Relaxed crystal structures

Fe9Al (P4/nmm), relaxed in r2SCAN:
{"group": "P4/nmm", "origin": 2, "cell": {"a": 2.912, "c": 28.184}, "sites": [["Al", "2c", 0.25, 0.25, 0.0321], ["Fe", "2c", 0.25, 0.25, 0.9204], ["Fe", "2c", 0.25, 0.25, 0.1271], ["Fe", "2c", 0.25, 0.25, 0.8224], ["Fe", "2c", 0.25, 0.25, 0.2268], ["Fe", "2c", 0.25, 0.25, 0.7237], ["Fe", "2c", 0.25, 0.25, 0.3261], ["Fe", "2c", 0.25, 0.25, 0.6243], ["Fe", "2c", 0.25, 0.25, 0.4254], ["Fe", "2c", 0.25, 0.25, 0.5248]]}

Fe9Al (P4/mmm), relaxed in r2SCAN:
{"group": "P4/mmm", "cell": {"a": 2.943, "c": 13.773}, "sites": [["Al", "1a", 0, 0, 0], ["Fe", "2h", 0.5, 0.5, 0.1049], ["Fe", "2g", 0, 0, 0.1984], ["Fe", "2h", 0.5, 0.5, 0.3], ["Fe", "2g", 0, 0, 0.3995], ["Fe", "1d", 0.5, 0.5, 0.5]]}
